Relaxed structures: Fm-3m Al(111) on I41/amd GdVO4(100)

14 cells of Al(111) on 2 of GdVO4(100), with [2-31] along [010]; the film is strained by −2.0% and −3.8% in the plane and +2.4% along its normal. The learned potential PET-MAD placed the film on the substrate, for up to three pairs of terminations. DFT then relaxed up to 6 Å on each side of the interface, with the rest of the substrate held and the rest of the film rigid, and the same atoms of each slab alone.

The interface (Al84Gd24O96V24), relaxed in r2SCAN+rVV10:
228
Lattice="0 7.1589 0 -12.6334 0 0 0 0 48" pbc="T T F"
O -6.734 0 6.825
O -0.417 0 6.825
O -7.475 3.576 6.825
O -1.158 3.576 6.825
O -9.034 1.302 7.956
O -2.718 1.302 7.956
O -11.49 2.271 7.955
O -5.173 2.271 7.955
V -12.632 3.577 8.009
V -6.315 3.577 8.009
O -11.491 4.884 7.951
O -5.174 4.884 7.951
O -9.031 5.85 7.954
O -2.715 5.85 7.954
V -7.893 7.156 8.011
V -1.576 7.156 8.011
Gd -9.424 3.575 8.142
Gd -3.107 3.575 8.142
Gd -11.102 7.156 8.141
Gd -4.786 7.156 8.141
O -7.388 3.579 9.382
O -1.071 3.579 9.382
O -6.82 7.153 9.384
O -0.503 7.153 9.384
O -9.945 3.58 10.307
O -3.628 3.58 10.307
O -10.581 7.155 10.308
O -4.264 7.155 10.308
V -9.466 0 11.613
V -3.15 0 11.613
O -8.38 1.313 11.622
O -2.063 1.313 11.622
O -12.145 2.265 11.622
O -5.828 2.265 11.622
V -11.06 3.579 11.612
Gd -7.889 3.579 11.599
V -4.744 3.579 11.612
Gd -1.572 3.579 11.599
O -12.149 4.891 11.623
O -5.832 4.891 11.623
O -8.38 5.845 11.627
O -2.064 5.845 11.627
Gd -6.32 7.158 11.601
Gd -0.004 7.158 11.601
O -10.567 0 12.912
O -4.25 0 12.912
O -9.962 3.579 12.912
O -3.646 3.579 12.912
O -6.804 0 13.859
O -0.487 0 13.859
O -7.409 3.579 13.859
O -1.092 3.579 13.859
Gd -11.054 0 15.175
V -7.896 0 15.175
Gd -4.737 0 15.175
V -1.579 0 15.175
O -8.988 1.316 15.175
O -2.671 1.316 15.175
O -11.541 2.263 15.175
O -5.225 2.263 15.175
Gd -9.475 3.579 15.175
V -6.317 3.579 15.175
Gd -3.158 3.579 15.175
V 0 3.579 15.175
O -11.541 4.895 15.175
O -5.225 4.895 15.175
O -8.988 5.843 15.175
O -2.671 5.843 15.175
O -6.804 0 16.491
O -0.487 0 16.491
O -7.409 3.579 16.491
O -1.092 3.579 16.491
O -10.567 0 17.439
O -4.25 0 17.439
O -9.962 3.579 17.439
O -3.646 3.579 17.439
V -9.475 0 18.755
Gd -6.317 0 18.755
V -3.158 0 18.755
Gd 0 0 18.755
O -8.383 1.316 18.755
O -2.066 1.316 18.755
O -12.146 2.263 18.755
O -5.83 2.263 18.755
V -11.054 3.579 18.755
Gd -7.896 3.579 18.755
V -4.737 3.579 18.755
Gd -1.579 3.579 18.755
O -12.146 4.895 18.755
O -5.83 4.895 18.755
O -8.383 5.843 18.755
O -2.066 5.843 18.755
O -10.567 0 20.071
O -4.25 0 20.071
O -9.962 3.579 20.071
O -3.646 3.579 20.071
O -6.804 0 21.018
O -0.487 0 21.018
O -7.409 3.579 21.018
O -1.092 3.579 21.018
Gd -11.05 0.003 22.319
V -1.577 0.005 22.329
O -8.99 1.307 22.345
O -2.67 1.315 22.34
O -11.539 2.274 22.346
O -5.225 2.265 22.34
Gd -9.479 3.578 22.318
V -6.319 3.574 22.329
Gd -3.156 3.583 22.325
V 0.001 3.585 22.331
O -11.542 4.895 22.33
O -8.986 5.844 22.331
V -7.896 7.155 22.332
Gd -4.739 7.156 22.325
O -5.225 4.886 22.355
O -2.672 5.853 22.354
O -0.473 0.022 23.645
O -7.424 3.555 23.643
O -1.083 3.6 23.664
O -6.812 7.142 23.665
O -4.299 0.04 24.617
O -3.592 3.539 24.616
O -9.952 3.631 24.605
O -10.578 7.113 24.606
V -4.783 3.602 25.848
O -5.906 4.895 25.795
O -1.99 5.846 25.807
Gd -12.62 0.008 25.857
V -9.472 0.02 25.91
O -8.333 1.298 25.878
O -12.194 2.284 25.864
V -11.056 3.563 25.91
Gd -7.907 3.576 25.855
Gd -1.579 3.585 25.879
V -3.112 7.14 25.853
Gd -6.315 7.155 25.88
O -2.049 1.322 25.984
O -5.844 2.259 25.981
O -12.126 4.896 26.058
O -8.404 5.843 26.055
O -10.629 0.178 27.22
O -9.894 3.399 27.216
O -3.796 3.75 27.265
O -4.104 6.985 27.265
Al -10.733 0.509 29.034
Al -9.804 3.117 29.037
Al -4.352 4.084 29.036
Al -3.55 6.702 29.044
Al -0.813 0.029 29.349
Al -8.016 1.06 29.383
Al -12.545 2.584 29.355
Al -7.092 3.619 29.355
Al -1.688 4.653 29.399
Al -6.236 6.16 29.39
Al -5.337 1.572 29.471
Al -2.571 2.045 29.459
Al -11.643 5.128 29.459
Al -8.895 5.643 29.48
Al -10.972 2.098 31.602
Al -8.3 2.622 31.648
Al -4.654 5.679 31.604
Al -11.887 6.722 31.649
Al -9.21 0.061 31.694
Al -6.504 0.563 31.702
Al -3.777 1.06 31.709
Al -1.056 1.587 31.676
Al -5.575 3.143 31.674
Al -2.898 3.637 31.667
Al -0.18 4.137 31.697
Al -10.092 4.639 31.711
Al -7.371 5.162 31.689
Al -1.982 6.202 31.666
Al -4.966 0.055 33.984
Al -2.259 0.566 33.984
Al -12.185 1.077 33.984
Al -9.478 1.589 33.984
Al -6.77 2.1 33.984
Al -4.063 2.611 33.984
Al -1.356 3.123 33.984
Al -11.282 3.634 33.984
Al -8.575 4.146 33.984
Al -5.868 4.657 33.984
Al -3.161 5.168 33.984
Al -0.454 5.68 33.984
Al -10.38 6.191 33.984
Al -7.673 6.702 33.984
Al -0.754 0.055 36.336
Al -10.681 0.566 36.336
Al -7.974 1.077 36.336
Al -5.266 1.589 36.336
Al -2.559 2.1 36.336
Al -12.486 2.611 36.336
Al -9.778 3.123 36.336
Al -7.071 3.634 36.336
Al -4.364 4.146 36.336
Al -1.657 4.657 36.336
Al -11.583 5.168 36.336
Al -8.876 5.68 36.336
Al -6.169 6.191 36.336
Al -3.462 6.702 36.336
Al -9.18 0.058 38.691
Al -6.473 0.569 38.691
Al -3.766 1.081 38.691
Al -1.059 1.592 38.691
Al -10.985 2.104 38.691
Al -8.278 2.615 38.691
Al -5.571 3.126 38.691
Al -2.864 3.638 38.691
Al -0.156 4.149 38.691
Al -10.083 4.66 38.691
Al -7.375 5.172 38.691
Al -4.668 5.683 38.691
Al -1.961 6.194 38.691
Al -11.887 6.706 38.691
Al -4.975 0.059 41.061
Al -2.268 0.57 41.061
Al -12.194 1.081 41.061
Al -9.487 1.593 41.061
Al -6.78 2.104 41.061
Al -4.073 2.616 41.061
Al -1.366 3.127 41.061
Al -11.292 3.638 41.061
Al -8.585 4.15 41.061
Al -5.878 4.661 41.061
Al -3.171 5.172 41.061
Al -0.463 5.684 41.061
Al -10.39 6.195 41.061
Al -7.682 6.706 41.061

The strained slab of Fm-3m Al(111) alone (Al84), relaxed in r2SCAN+rVV10:
84
Lattice="0 7.1589 0 -12.6334 0 0 0 0 25.6" pbc="T T F"
Al -0.813 0.023 7.007
Al -10.739 0.534 7.007
Al -8.032 1.046 7.007
Al -5.324 1.557 7.007
Al -2.617 2.068 7.007
Al -12.543 2.579 7.007
Al -9.836 3.091 7.007
Al -7.129 3.602 7.007
Al -4.422 4.114 7.007
Al -1.715 4.625 7.007
Al -11.641 5.136 7.007
Al -8.934 5.648 7.007
Al -6.227 6.159 7.007
Al -3.52 6.67 7.007
Al -9.214 0.05 9.324
Al -6.507 0.561 9.324
Al -3.8 1.072 9.324
Al -1.093 1.584 9.324
Al -11.019 2.095 9.324
Al -8.312 2.607 9.324
Al -5.605 3.118 9.324
Al -2.898 3.629 9.324
Al -0.191 4.141 9.324
Al -10.117 4.652 9.324
Al -7.41 5.163 9.324
Al -4.703 5.675 9.324
Al -1.996 6.186 9.324
Al -11.922 6.697 9.324
Al -4.996 0.054 11.622
Al -2.289 0.565 11.622
Al -12.215 1.076 11.622
Al -9.508 1.588 11.622
Al -6.801 2.099 11.622
Al -4.094 2.611 11.622
Al -1.386 3.122 11.622
Al -11.313 3.633 11.622
Al -8.605 4.144 11.622
Al -5.898 4.656 11.622
Al -3.191 5.167 11.622
Al -0.484 5.679 11.622
Al -10.41 6.19 11.622
Al -7.703 6.701 11.622
Al -0.785 0.054 13.974
Al -10.711 0.565 13.974
Al -8.004 1.076 13.974
Al -5.297 1.588 13.974
Al -2.59 2.099 13.974
Al -12.516 2.611 13.974
Al -9.809 3.122 13.974
Al -7.101 3.633 13.974
Al -4.394 4.144 13.974
Al -1.687 4.656 13.974
Al -11.613 5.167 13.974
Al -8.906 5.679 13.974
Al -6.199 6.19 13.974
Al -3.492 6.701 13.974
Al -9.211 0.057 16.329
Al -6.503 0.569 16.329
Al -3.796 1.08 16.329
Al -1.089 1.591 16.329
Al -11.015 2.103 16.329
Al -8.308 2.614 16.329
Al -5.601 3.125 16.329
Al -2.894 3.637 16.329
Al -0.187 4.148 16.329
Al -10.113 4.659 16.329
Al -7.406 5.171 16.329
Al -4.699 5.682 16.329
Al -1.992 6.193 16.329
Al -11.918 6.705 16.329
Al -5.006 0.058 18.7
Al -2.299 0.569 18.7
Al -12.225 1.081 18.7
Al -9.518 1.592 18.7
Al -6.81 2.103 18.7
Al -4.103 2.615 18.7
Al -1.396 3.126 18.7
Al -11.322 3.637 18.7
Al -8.615 4.149 18.7
Al -5.908 4.66 18.7
Al -3.201 5.171 18.7
Al -0.494 5.683 18.7
Al -10.42 6.194 18.7
Al -7.713 6.705 18.7
